Relaxed surfaces of IrAl4Ag27 (Pm-3m)

Miller indices refer to the conventional cell with roughly a = 8.2 Å. A slab's termination, or an adsorbate's site, needn't be the most stable one. Unless it was free, the lattice is the bulk crystal's, which may come from another functional.

A (111) slab (54 Ag, 8 Al and 2 Ir atoms), relaxed in r2SCAN with the first 32 atoms held:
64
Lattice="11.5138 0 0 5.7569 9.9713 0 0 0 21.479" pbc="T T F"
Ag 2.884 1.665 5.939
Ag 8.63 1.665 5.939
Ag 10.094 4.205 5.942
Ag 12.933 4.205 5.942
Ag 5.757 6.642 5.939
Ag 8.689 6.64 5.942
Ag 14.339 6.64 5.942
Ag 10.108 9.098 5.942
Ag 12.92 9.098 5.942
Ag 5.757 1.635 6.005
Ag 11.514 1.656 5.981
Ag 4.294 4.168 6.005
Ag 7.22 4.168 6.005
Ag 7.191 9.143 5.981
Ag 15.836 9.143 5.981
Ir 11.514 6.648 6.089
Al 0 0 8.309
Ag 2.889 0 8.309
Al 5.757 0 8.309
Ag 8.625 0 8.309
Ag 1.444 2.502 8.309
Ag 4.33 2.5 8.328
Ag 7.184 2.5 8.328
Ag 10.069 2.502 8.309
Al 2.878 4.986 8.309
Ag 5.757 4.972 8.328
Al 8.635 4.986 8.309
Ag 11.514 5 8.289
Ag 4.312 7.469 8.309
Ag 7.201 7.469 8.309
Ag 10.087 7.471 8.289
Ag 12.941 7.471 8.289
Ag 1.439 0.831 10.648
Ag 4.335 0.849 10.645
Ag 7.179 0.849 10.645
Ag 10.075 0.831 10.648
Ag 2.903 3.329 10.645
Ag 8.611 3.329 10.645
Ag 4.325 5.793 10.645
Ag 7.189 5.793 10.645
Ag 5.757 8.31 10.648
Ir 5.757 3.324 10.654
Ag 11.514 3.339 10.681
Ag 10.062 5.81 10.651
Ag 12.965 5.81 10.651
Ag 8.649 8.302 10.681
Ag 11.514 8.323 10.651
Ag 14.379 8.302 10.681
Al 2.87 1.657 12.925
Al 8.644 1.657 12.925
Al 11.514 6.648 12.905
Al 5.757 6.657 12.925
Ag 5.757 1.672 12.998
Ag 11.514 1.659 13.033
Ag 4.327 4.15 12.998
Ag 7.187 4.15 12.998
Ag 7.194 9.142 13.033
Ag 15.834 9.142 13.033
Ag 10.064 4.153 13.06
Ag 12.964 4.153 13.06
Ag 8.628 6.639 13.06
Ag 14.399 6.639 13.06
Ag 10.078 9.151 13.06
Ag 12.949 9.151 13.06

A (111) slab (54 Ag, 8 Al and 2 Ir atoms), relaxed in r2SCAN with the first 32 atoms held:
64
Lattice="11.5138 0 0 5.7569 9.9713 0 0 0 21.479" pbc="T T F"
Ag 11.514 1.661 5.939
Ag 10.067 4.154 5.924
Ag 12.96 4.154 5.924
Ag 8.631 6.642 5.924
Ag 14.397 6.642 5.924
Ag 7.195 9.141 5.939
Ag 10.078 9.147 5.924
Ag 12.95 9.147 5.924
Ag 15.832 9.141 5.939
Al 2.871 1.658 6.039
Ag 5.757 1.673 5.972
Al 8.642 1.658 6.039
Ag 4.327 4.149 5.972
Ag 7.187 4.149 5.972
Al 5.757 6.656 6.039
Al 11.514 6.648 6.07
Ag 1.444 0.834 8.311
Ag 10.069 0.834 8.311
Ag 4.33 0.852 8.32
Ag 7.184 0.852 8.32
Ag 2.903 3.324 8.32
Ir 5.757 3.324 8.32
Ag 8.611 3.324 8.32
Ag 11.514 3.324 8.32
Ag 4.33 5.796 8.32
Ag 7.184 5.796 8.32
Ag 10.069 5.814 8.328
Ag 12.958 5.814 8.328
Ag 5.757 8.303 8.311
Ag 8.635 8.309 8.32
Ag 11.514 8.315 8.328
Ag 14.392 8.309 8.32
Ag 11.514 4.976 10.637
Ag 10.067 7.483 10.637
Ag 12.961 7.483 10.637
Al 0 0 10.69
Ag 2.897 0.004 10.676
Ag 8.617 0.004 10.676
Ag 1.451 2.507 10.676
Ag 4.334 2.502 10.653
Ag 7.18 2.502 10.653
Ag 10.062 2.507 10.676
Ag 5.757 4.967 10.653
Al 8.641 4.989 10.711
Al 14.387 4.989 10.711
Ag 4.312 7.461 10.676
Ag 7.202 7.461 10.676
Al 11.514 9.965 10.711
Ir 11.514 6.648 12.828
Ag 5.757 1.636 12.987
Ag 2.885 1.666 13.044
Ag 8.629 1.666 13.044
Ag 11.514 1.657 13.002
Ag 4.296 4.167 12.987
Ag 7.218 4.167 12.987
Ag 10.1 4.209 13.028
Ag 12.928 4.209 13.028
Ag 5.757 6.64 13.044
Ag 8.695 6.642 13.028
Ag 14.332 6.642 13.028
Ag 7.192 9.143 13.002
Ag 10.109 9.091 13.028
Ag 12.918 9.091 13.028
Ag 15.836 9.143 13.002

A (111) slab with H2O added as an adsorbate (54 Ag, 8 Al, 2 H, 2 Ir and 1 O atoms), relaxed in r2SCAN with the first 32 atoms held:
67
Lattice="11.5138 0 0 5.7569 9.9713 0 0 0 21.479" pbc="T T F"
Ag 11.514 1.661 5.939
Ag 10.067 4.154 5.924
Ag 12.96 4.154 5.924
Ag 8.631 6.642 5.924
Ag 14.397 6.642 5.924
Ag 7.195 9.141 5.939
Ag 10.078 9.147 5.924
Ag 12.95 9.147 5.924
Ag 15.832 9.141 5.939
Al 2.871 1.658 6.039
Ag 5.757 1.673 5.972
Al 8.642 1.658 6.039
Ag 4.327 4.149 5.972
Ag 7.187 4.149 5.972
Al 5.757 6.656 6.039
Al 11.514 6.648 6.07
Ag 1.444 0.834 8.311
Ag 10.069 0.834 8.311
Ag 4.33 0.852 8.32
Ag 7.184 0.852 8.32
Ag 2.903 3.324 8.32
Ir 5.757 3.324 8.32
Ag 8.611 3.324 8.32
Ag 11.514 3.324 8.32
Ag 4.33 5.796 8.32
Ag 7.184 5.796 8.32
Ag 10.069 5.814 8.328
Ag 12.958 5.814 8.328
Ag 5.757 8.303 8.311
Ag 8.635 8.309 8.32
Ag 11.514 8.315 8.328
Ag 14.392 8.309 8.32
Ag 4.333 2.502 10.648
Ag 7.179 2.502 10.647
Ag 5.756 4.967 10.647
Al 0.003 0.002 10.688
Ag 2.895 0.002 10.661
Ag 8.617 0.003 10.663
Ag 1.449 2.507 10.662
Ag 10.064 2.506 10.66
Al 8.644 4.992 10.71
Ag 11.514 5.002 10.658
Al 14.379 4.992 10.717
Ag 4.31 7.462 10.663
Ag 7.202 7.463 10.661
Ag 10.088 7.47 10.658
Ag 12.941 7.472 10.659
Al 11.513 9.957 10.714
Ir 11.517 6.65 12.916
Ag 5.756 1.645 12.984
Ag 2.881 1.664 13.035
Ag 8.631 1.666 13.034
Ag 11.513 1.654 12.99
Ag 4.302 4.163 12.983
Ag 7.214 4.165 12.984
Ag 10.084 4.184 13.01
Ag 12.94 4.183 13.013
Ag 5.758 6.643 13.034
Ag 8.666 6.642 13.012
Ag 14.361 6.638 13.013
Ag 7.189 9.144 12.99
Ag 10.092 9.118 13.01
Ag 12.928 9.119 13.012
Ag 15.84 9.146 12.984
O 11.538 6.657 15.206
H 11.352 5.729 15.399
H 10.718 7.13 15.402

A (111) slab with H2O added as an adsorbate (54 Ag, 8 Al, 2 H, 2 Ir and 1 O atoms), relaxed in r2SCAN with the first 32 atoms held:
67
Lattice="11.5138 0 0 5.7569 9.9713 0 0 0 21.479" pbc="T T F"
Ag 2.884 1.665 5.939
Ag 8.63 1.665 5.939
Ag 10.094 4.205 5.942
Ag 12.933 4.205 5.942
Ag 5.757 6.642 5.939
Ag 8.689 6.64 5.942
Ag 14.339 6.64 5.942
Ag 10.108 9.098 5.942
Ag 12.92 9.098 5.942
Ag 5.757 1.635 6.005
Ag 11.514 1.656 5.981
Ag 4.294 4.168 6.005
Ag 7.22 4.168 6.005
Ag 7.191 9.143 5.981
Ag 15.836 9.143 5.981
Ir 11.514 6.648 6.089
Al 0 0 8.309
Ag 2.889 0 8.309
Al 5.757 0 8.309
Ag 8.625 0 8.309
Ag 1.444 2.502 8.309
Ag 4.33 2.5 8.328
Ag 7.184 2.5 8.328
Ag 10.069 2.502 8.309
Al 2.878 4.986 8.309
Ag 5.757 4.972 8.328
Al 8.635 4.986 8.309
Ag 11.514 5 8.289
Ag 4.312 7.469 8.309
Ag 7.201 7.469 8.309
Ag 10.087 7.471 8.289
Ag 12.941 7.471 8.289
Ag 1.437 0.825 10.647
Ag 4.337 0.843 10.633
Ag 7.176 0.845 10.629
Ag 10.078 0.824 10.647
Ag 2.903 3.328 10.634
Ag 8.61 3.326 10.635
Ag 4.324 5.784 10.629
Ag 7.189 5.786 10.634
Ag 5.757 8.308 10.648
Ir 5.755 3.317 10.659
Ag 11.516 3.329 10.662
Ag 10.065 5.807 10.667
Ag 12.956 5.812 10.672
Ag 8.645 8.301 10.662
Ag 11.516 8.307 10.673
Ag 14.385 8.3 10.662
Al 8.647 1.646 12.92
Al 2.872 1.652 12.92
Al 5.756 6.654 12.92
Ag 5.757 1.663 12.995
Ag 11.518 1.652 13.024
Ag 4.326 4.143 12.994
Ag 7.187 4.142 12.988
Ag 10.064 4.131 13.026
Ag 12.969 4.137 13.027
Ag 8.616 6.639 13.026
Ag 14.424 6.636 13.018
Ag 7.197 9.137 13.024
Ag 15.837 9.135 13.029
Ag 10.072 9.153 13.028
Ag 12.965 9.161 13.018
Al 11.494 6.628 13.069
O 11.622 6.707 15.137
H 12.462 6.3 15.409
H 11.658 7.637 15.414

A (111) slab with H2O added as an adsorbate (54 Ag, 8 Al, 2 H, 2 Ir and 1 O atoms), relaxed in r2SCAN with the first 32 atoms held:
67
Lattice="11.5138 0 0 5.7569 9.9713 0 0 0 21.479" pbc="T T F"
Ag 11.514 1.661 5.939
Ag 10.067 4.154 5.924
Ag 12.96 4.154 5.924
Ag 8.631 6.642 5.924
Ag 14.397 6.642 5.924
Ag 7.195 9.141 5.939
Ag 10.078 9.147 5.924
Ag 12.95 9.147 5.924
Ag 15.832 9.141 5.939
Al 2.871 1.658 6.039
Ag 5.757 1.673 5.972
Al 8.642 1.658 6.039
Ag 4.327 4.149 5.972
Ag 7.187 4.149 5.972
Al 5.757 6.656 6.039
Al 11.514 6.648 6.07
Ag 1.444 0.834 8.311
Ag 10.069 0.834 8.311
Ag 4.33 0.852 8.32
Ag 7.184 0.852 8.32
Ag 2.903 3.324 8.32
Ir 5.757 3.324 8.32
Ag 8.611 3.324 8.32
Ag 11.514 3.324 8.32
Ag 4.33 5.796 8.32
Ag 7.184 5.796 8.32
Ag 10.069 5.814 8.328
Ag 12.958 5.814 8.328
Ag 5.757 8.303 8.311
Ag 8.635 8.309 8.32
Ag 11.514 8.315 8.328
Ag 14.392 8.309 8.32
Ag 4.331 2.505 10.642
Ag 7.178 2.505 10.645
Ag 5.756 4.968 10.646
Ag 11.515 4.973 10.628
Ag 10.067 7.483 10.629
Ag 12.954 7.491 10.642
Al 0.004 0.004 10.69
Ag 2.896 0.009 10.665
Ag 8.611 0.005 10.68
Ag 1.455 2.507 10.67
Ag 10.06 2.508 10.664
Al 8.643 4.994 10.713
Al 14.381 4.987 10.703
Ag 4.311 7.458 10.664
Ag 7.2 7.46 10.669
Al 11.525 9.954 10.729
Ir 11.499 6.633 12.82
Ag 2.885 1.666 13.036
Ag 5.746 1.656 12.973
Ag 8.632 1.688 13.023
Ag 11.514 1.66 12.986
Ag 4.289 4.171 12.978
Ag 7.214 4.176 12.98
Ag 10.097 4.209 13.026
Ag 12.923 4.208 13.026
Ag 5.752 6.642 13.033
Ag 8.69 6.644 13.026
Ag 14.326 6.638 12.999
Ag 7.194 9.145 12.99
Ag 10.095 9.091 13.008
Ag 12.912 9.122 13.042
Ag 15.849 9.145 12.972
H 12.326 7.856 15.341
O 12.684 8.723 15.589
H 11.916 9.222 15.889

A (111) slab with NH3 added as an adsorbate (54 Ag, 8 Al, 3 H, 2 Ir and 1 N atoms), relaxed in r2SCAN with the first 32 atoms held:
68
Lattice="11.5138 0 0 5.7569 9.9713 0 0 0 21.479" pbc="T T F"
Ag 11.514 1.661 5.939
Ag 10.067 4.154 5.924
Ag 12.96 4.154 5.924
Ag 8.631 6.642 5.924
Ag 14.397 6.642 5.924
Ag 7.195 9.141 5.939
Ag 10.078 9.147 5.924
Ag 12.95 9.147 5.924
Ag 15.832 9.141 5.939
Al 2.871 1.658 6.039
Ag 5.757 1.673 5.972
Al 8.642 1.658 6.039
Ag 4.327 4.149 5.972
Ag 7.187 4.149 5.972
Al 5.757 6.656 6.039
Al 11.514 6.648 6.07
Ag 1.444 0.834 8.311
Ag 10.069 0.834 8.311
Ag 4.33 0.852 8.32
Ag 7.184 0.852 8.32
Ag 2.903 3.324 8.32
Ir 5.757 3.324 8.32
Ag 8.611 3.324 8.32
Ag 11.514 3.324 8.32
Ag 4.33 5.796 8.32
Ag 7.184 5.796 8.32
Ag 10.069 5.814 8.328
Ag 12.958 5.814 8.328
Ag 5.757 8.303 8.311
Ag 8.635 8.309 8.32
Ag 11.514 8.315 8.328
Ag 14.392 8.309 8.32
Ag 4.334 2.502 10.648
Ag 7.18 2.502 10.648
Ag 5.757 4.967 10.648
Al 0 0 10.682
Ag 2.895 0.002 10.66
Ag 8.619 0.002 10.66
Ag 1.449 2.506 10.66
Ag 10.065 2.507 10.66
Al 8.648 4.993 10.71
Ag 11.514 5.008 10.667
Al 14.379 4.993 10.71
Ag 4.311 7.463 10.66
Ag 7.203 7.463 10.66
Ag 10.094 7.468 10.667
Ag 12.934 7.467 10.667
Al 11.514 9.956 10.71
Ag 5.757 1.645 12.986
Ag 2.882 1.664 13.035
Ag 8.632 1.664 13.035
Ag 11.514 1.652 12.985
Ag 4.303 4.163 12.986
Ag 7.211 4.163 12.986
Ag 10.081 4.18 13.008
Ag 12.948 4.18 13.006
Ag 5.757 6.643 13.035
Ag 8.66 6.64 13.006
Ir 11.514 6.648 12.992
Ag 14.368 6.64 13.008
Ag 7.187 9.145 12.985
Ag 10.093 9.123 13.008
Ag 12.934 9.123 13.006
Ag 15.84 9.146 12.985
N 11.514 6.648 15.118
H 12.321 6.148 15.473
H 10.678 6.198 15.473
H 11.542 7.596 15.473

A (111) slab with NH3 added as an adsorbate (54 Ag, 8 Al, 3 H, 2 Ir and 1 N atoms), relaxed in r2SCAN with the first 32 atoms held:
68
Lattice="11.5138 0 0 5.7569 9.9713 0 0 0 21.479" pbc="T T F"
Ag 2.884 1.665 5.939
Ag 8.63 1.665 5.939
Ag 10.094 4.205 5.942
Ag 12.933 4.205 5.942
Ag 5.757 6.642 5.939
Ag 8.689 6.64 5.942
Ag 14.339 6.64 5.942
Ag 10.108 9.098 5.942
Ag 12.92 9.098 5.942
Ag 5.757 1.635 6.005
Ag 11.514 1.656 5.981
Ag 4.294 4.168 6.005
Ag 7.22 4.168 6.005
Ag 7.191 9.143 5.981
Ag 15.836 9.143 5.981
Ir 11.514 6.648 6.089
Al 0 0 8.309
Ag 2.889 0 8.309
Al 5.757 0 8.309
Ag 8.625 0 8.309
Ag 1.444 2.502 8.309
Ag 4.33 2.5 8.328
Ag 7.184 2.5 8.328
Ag 10.069 2.502 8.309
Al 2.878 4.986 8.309
Ag 5.757 4.972 8.328
Al 8.635 4.986 8.309
Ag 11.514 5 8.289
Ag 4.312 7.469 8.309
Ag 7.201 7.469 8.309
Ag 10.087 7.471 8.289
Ag 12.941 7.471 8.289
Ag 1.436 0.829 10.65
Ag 10.077 0.829 10.65
Ag 4.338 0.851 10.628
Ag 7.176 0.851 10.628
Ag 2.906 3.331 10.628
Ag 8.608 3.331 10.628
Ag 4.325 5.789 10.628
Ag 7.189 5.789 10.628
Ag 5.757 8.313 10.65
Ir 5.757 3.324 10.659
Ag 11.514 3.33 10.659
Ag 10.072 5.815 10.681
Ag 12.956 5.815 10.681
Ag 8.641 8.306 10.659
Ag 11.514 8.313 10.681
Ag 14.387 8.306 10.659
Al 2.868 1.656 12.922
Al 8.645 1.656 12.922
Al 5.757 6.659 12.922
Ag 5.757 1.673 12.991
Ag 11.514 1.658 13.032
Ag 4.327 4.149 12.991
Ag 7.187 4.149 12.991
Ag 10.056 4.129 13.016
Ag 12.972 4.129 13.016
Ag 8.604 6.644 13.016
Ag 14.424 6.644 13.016
Ag 7.193 9.142 13.032
Ag 15.835 9.142 13.032
Ag 10.062 9.17 13.016
Ag 12.966 9.17 13.016
Al 11.514 6.648 13.091
N 11.514 6.648 15.177
H 11.514 5.696 15.538
H 10.69 7.123 15.538
H 12.338 7.123 15.538
